Relaxed crystal structures

Mg3NiSi3 (C2/m), relaxed in r2SCAN:
{"group": "C2/m", "cell": {"a": 9.402, "b": 4.02, "c": 12.985, "beta": 109.16}, "sites": [["Mg", "4i", 0.0289, 0, 0.3832], ["Mg", "4i", 0.1008, 0, 0.9145], ["Mg", "4i", 0.2511, 0, 0.24], ["Ni", "4i", 0.2546, 0, 0.6019], ["Si", "4i", 0.3632, 0, 0.4609], ["Si", "4i", 0.3894, 0, 0.9223], ["Si", "4i", 0.4584, 0, 0.7615]]}
